Relaxed structures: P-62m TaN(10-11) on Fm-3m PtSn2(111)

4 cells of TaN(10-11) on 6 of PtSn2(111), with [1-10-1] along [10-1]; the film is strained by +1.9% and −4.5% in the plane and +1.1% along its normal. The learned potential PET-MAD placed the film on the substrate, for up to three pairs of terminations. DFT then relaxed up to 6 Å on each side of the interface, with the rest of the substrate held and the rest of the film rigid, and the same atoms of each slab alone.

The interface (60 N, 24 Pt, 48 Sn and 60 Ta atoms), relaxed in r2SCAN+rVV10:
192
Lattice="-9.1287 0 0 2.2822 -11.8585 0 0 0 40.32" pbc="T T F"
Sn -6.847 -9.236 6.885
Sn -2.283 -9.236 6.885
Sn -4.565 -5.283 6.885
Sn -0.001 -5.283 6.885
Sn -6.847 -1.33 6.885
Sn -2.283 -1.33 6.885
Pt -4.564 -7.914 7.988
Pt 0 -7.914 7.988
Pt -6.846 -3.962 7.988
Pt -2.282 -3.962 7.988
Pt -4.564 -0.009 7.988
Pt 0 -0.009 7.988
Sn -4.563 -10.548 8.767
Sn 0.002 -10.548 8.767
Sn -6.845 -6.595 8.767
Sn -2.28 -6.595 8.767
Sn -4.563 -2.642 8.767
Sn 0.002 -2.642 8.767
Sn -4.565 -7.907 10.694
Sn 0 -7.907 10.694
Sn -6.847 -3.954 10.694
Sn -2.283 -3.954 10.694
Sn -4.565 -0.001 10.694
Sn 0 -0.001 10.694
Pt -4.564 -10.541 11.611
Pt 0 -10.541 11.611
Pt -6.846 -6.588 11.611
Pt -2.282 -6.588 11.611
Pt -4.564 -2.635 11.611
Pt 0 -2.635 11.611
Sn -6.846 -9.223 12.542
Sn -2.282 -9.223 12.542
Sn -4.564 -5.27 12.542
Sn 0 -5.27 12.542
Sn -6.846 -1.318 12.542
Sn -2.282 -1.318 12.542
Sn -4.564 -10.541 14.406
Sn 0 -10.541 14.406
Sn -6.846 -6.588 14.406
Sn -2.282 -6.588 14.406
Sn -4.564 -2.635 14.406
Sn 0 -2.635 14.406
Pt -4.554 -5.305 15.334
Pt 0.009 -5.268 15.302
Pt -6.832 -1.297 15.296
Pt -2.274 -1.331 15.329
Pt -6.84 -9.212 15.358
Pt -2.301 -9.216 15.365
Sn -0.008 -7.904 16.238
Sn -6.815 -3.967 16.243
Sn -2.29 -3.968 16.207
Sn -6.827 -11.852 16.252
Sn -2.247 -11.834 16.288
Sn -4.582 -7.924 16.423
Sn 0.05 -5.267 18.105
Sn -6.733 -1.385 18.082
Sn -2.241 -1.341 18.14
Sn -6.878 -9.175 18.222
Sn -4.558 -5.384 18.214
Sn -2.322 -9.169 18.251
Pt -0.055 -7.849 18.912
Pt -2.298 -4.005 18.862
Pt -9.086 -0.142 18.934
Pt -2.17 -11.811 19.019
Pt -6.679 -3.899 18.951
Pt -4.697 -8.039 19.525
Sn -4.577 -10.745 19.756
Sn 0.042 -2.8 19.872
Sn 0.12 -10.454 19.978
Sn -4.364 -2.546 20.03
Sn -2.411 -6.602 20.084
Sn -6.904 -6.362 20.198
N -1.65 -2.067 21.844
N -4.462 -10.979 21.861
N -0.485 -8.11 21.893
N -5.579 -5.134 21.866
Ta -4.693 -8.997 22.29
Ta -5.878 -3.181 22.326
Ta -1.808 -0.159 22.338
Ta -0.683 -6.138 22.369
Ta -2.801 -11.742 22.71
Ta 1.161 -8.796 22.743
Ta -3.912 -5.794 22.704
Ta 0.011 -2.846 22.736
N -7.458 -1.746 22.725
N -1.194 -10.627 22.792
N -6.321 -7.69 22.779
N -2.265 -4.664 22.76
Ta -5.925 -11.644 23.141
Ta -1.934 -8.681 23.148
Ta -3.061 -2.723 23.116
Ta -7.059 -5.725 23.166
N -4.943 -1.724 23.631
N 1.341 -10.609 23.698
N -3.799 -7.627 23.658
N 0.203 -4.676 23.687
N -5.316 -9.831 24.202
N -1.328 -6.858 24.219
N -6.457 -3.912 24.23
N -2.48 -0.933 24.221
Ta -0.492 -10.728 24.773
Ta -5.615 -7.768 24.769
Ta -1.625 -4.78 24.771
Ta -6.762 -1.836 24.752
Ta -3.693 -10.525 25.183
N -2.095 -9.322 25.201
Ta 0.302 -7.559 25.197
N -7.219 -6.369 25.207
Ta -4.82 -4.59 25.19
N -3.224 -3.383 25.189
Ta -0.843 -1.617 25.2
N -8.357 -0.426 25.184
Ta -6.857 -10.302 25.588
Ta -2.869 -7.334 25.586
Ta -7.998 -4.376 25.592
Ta -4.015 -1.411 25.577
N -4.705 -6.386 26.147
N -5.851 -0.462 26.142
N 0.428 -9.355 26.152
N -0.711 -3.414 26.151
N -1.094 -11.52 26.678
N -6.223 -8.553 26.68
N -2.233 -5.585 26.679
N -7.363 -2.625 26.674
Ta -1.394 -9.427 27.233
Ta -6.524 -6.463 27.233
Ta -2.534 -3.495 27.231
Ta -7.666 -0.534 27.228
N 2.111 -11.005 27.64
N -3.024 -8.041 27.64
N 0.97 -5.076 27.64
N -4.165 -2.111 27.64
Ta -4.601 -9.253 27.655
Ta -0.607 -6.288 27.655
Ta -5.742 -3.324 27.655
Ta -1.748 -0.359 27.655
Ta 1.368 -8.997 28.058
Ta -3.767 -6.032 28.058
Ta 0.227 -3.068 28.058
Ta -4.908 -0.103 28.058
N -4.471 -11.032 28.617
N -0.477 -8.067 28.617
N -5.612 -5.103 28.617
N -1.618 -2.138 28.617
N -1.989 -10.214 29.139
N -7.123 -7.25 29.139
N -3.13 -4.285 29.139
N -8.264 -1.32 29.139
Ta -6.298 -11.116 29.708
Ta -2.304 -8.151 29.708
Ta -7.439 -5.187 29.708
Ta -3.445 -2.222 29.708
Ta -0.386 -10.908 30.144
N 1.221 -9.718 30.108
Ta -5.521 -7.943 30.144
N -3.914 -6.754 30.108
Ta -1.527 -4.979 30.144
N 0.08 -3.789 30.108
Ta -6.662 -2.014 30.144
N -5.055 -0.824 30.108
Ta -3.538 -10.698 30.528
Ta 0.456 -7.733 30.528
Ta -4.679 -4.768 30.528
Ta -0.686 -1.804 30.528
N -5.37 -9.756 31.079
N -1.376 -6.792 31.079
N -6.511 -3.827 31.079
N -2.517 -0.862 31.079
N -2.858 -8.956 31.601
N 1.136 -5.991 31.601
N -3.999 -3.026 31.601
N -0.005 -0.062 31.601
Ta 1.849 -9.762 32.167
Ta -3.286 -6.798 32.167
Ta 0.707 -3.833 32.167
Ta -4.427 -0.868 32.167
Ta -1.23 -9.764 32.602
Ta -6.365 -6.799 32.602
Ta -2.371 -3.835 32.602
Ta -7.506 -0.87 32.602
N -3.754 -11.372 32.655
N 0.24 -8.408 32.655
N -4.895 -5.443 32.655
N -0.901 -2.479 32.655
Ta -4.499 -9.353 32.871
Ta -0.505 -6.388 32.871
Ta -5.64 -3.424 32.871
Ta -1.646 -0.459 32.871
N -1.063 -11.537 33.49
N -6.198 -8.573 33.49
N -2.204 -5.608 33.49
N -7.339 -2.644 33.49

The strained slab of P-62m TaN(10-11) alone (60 N and 60 Ta atoms), relaxed in r2SCAN+rVV10:
120
Lattice="-9.1287 0 0 2.2822 -11.8585 0 0 0 25.6" pbc="T T F"
N -4.369 -11.07 7.001
N -0.376 -8.105 7
N -5.51 -5.141 7.001
N -1.517 -2.175 7
Ta -4.607 -9.194 7.571
Ta -0.613 -6.229 7.57
Ta -5.748 -3.264 7.57
Ta -1.754 -0.299 7.57
N -1.088 -10.716 7.838
N -6.224 -7.753 7.838
N -2.229 -4.787 7.838
N -7.365 -1.823 7.838
Ta -2.761 -11.802 7.9
Ta 1.232 -8.838 7.9
Ta -3.902 -5.873 7.9
Ta 0.09 -2.909 7.9
Ta -5.867 -11.71 8.256
Ta -1.873 -8.745 8.256
Ta -7.008 -5.781 8.256
Ta -3.014 -2.816 8.256
N 1.399 -10.665 8.859
N -3.736 -7.7 8.859
N 0.258 -4.736 8.859
N -4.877 -1.771 8.859
N -5.24 -9.897 9.375
N -1.247 -6.932 9.374
N -6.381 -3.968 9.375
N -2.388 -1.002 9.374
Ta -0.42 -10.769 9.913
Ta -5.555 -7.804 9.913
Ta -1.561 -4.84 9.913
Ta -6.696 -1.875 9.913
Ta -3.599 -10.581 10.34
N -2.011 -9.367 10.337
Ta 0.394 -7.617 10.34
N -7.147 -6.404 10.337
Ta -4.74 -4.652 10.34
N -3.152 -3.438 10.337
Ta -0.747 -1.688 10.34
N -8.288 -0.474 10.337
Ta -6.785 -10.362 10.746
Ta -2.791 -7.397 10.746
Ta -7.926 -4.432 10.746
Ta -3.932 -1.467 10.746
N 0.503 -9.412 11.305
N -4.632 -6.447 11.305
N -0.638 -3.483 11.305
N -5.773 -0.518 11.305
N -1.017 -11.57 11.829
N -6.152 -8.605 11.829
N -2.158 -5.641 11.829
N -7.293 -2.676 11.829
Ta -1.319 -9.481 12.381
Ta -6.454 -6.517 12.381
Ta -2.461 -3.552 12.381
Ta -7.596 -0.587 12.381
N -6.947 -11.059 12.794
Ta -4.53 -9.307 12.809
N -2.953 -8.095 12.794
Ta -0.536 -6.342 12.809
N -8.088 -5.13 12.794
Ta -5.671 -3.378 12.809
N -4.094 -2.165 12.794
Ta -1.677 -0.413 12.809
Ta 1.439 -9.051 13.212
Ta -3.696 -6.086 13.212
Ta 0.298 -3.122 13.212
Ta -4.837 -0.157 13.212
N -4.4 -11.086 13.77
N -0.406 -8.121 13.77
N -5.541 -5.157 13.77
N -1.547 -2.192 13.77
N -1.918 -10.268 14.293
N -7.052 -7.304 14.293
N -3.059 -4.339 14.293
N -8.193 -1.374 14.293
Ta -6.227 -11.17 14.861
Ta -2.233 -8.205 14.861
Ta -7.368 -5.241 14.861
Ta -3.374 -2.276 14.861
Ta -0.315 -10.962 15.298
N 1.292 -9.772 15.261
Ta -5.45 -7.997 15.298
N -3.843 -6.808 15.261
Ta -1.456 -5.033 15.298
N 0.151 -3.843 15.261
Ta -6.591 -2.068 15.298
N -4.984 -0.878 15.261
Ta -3.467 -10.752 15.681
Ta 0.527 -7.787 15.681
Ta -4.608 -4.822 15.681
Ta -0.615 -1.858 15.681
N -5.299 -9.81 16.233
N -1.305 -6.846 16.233
N -6.44 -3.881 16.233
N -2.446 -0.916 16.233
N -2.787 -9.01 16.754
N -7.922 -6.045 16.754
N -3.928 -3.08 16.754
N -9.063 -0.116 16.754
Ta -7.209 -9.816 17.32
Ta -3.215 -6.852 17.32
Ta -8.35 -3.887 17.32
Ta -4.356 -0.922 17.32
N -3.683 -11.426 17.808
Ta -1.159 -9.818 17.756
N 0.311 -8.462 17.808
Ta -6.294 -6.853 17.756
N -4.824 -5.497 17.808
Ta -2.3 -3.889 17.756
N -0.83 -2.533 17.808
Ta -7.435 -0.924 17.756
Ta -4.428 -9.407 18.024
Ta -0.434 -6.442 18.024
Ta -5.569 -3.478 18.024
Ta -1.575 -0.513 18.024
N -0.992 -11.592 18.643
N -6.127 -8.627 18.643
N -2.133 -5.662 18.643
N -7.268 -2.698 18.643
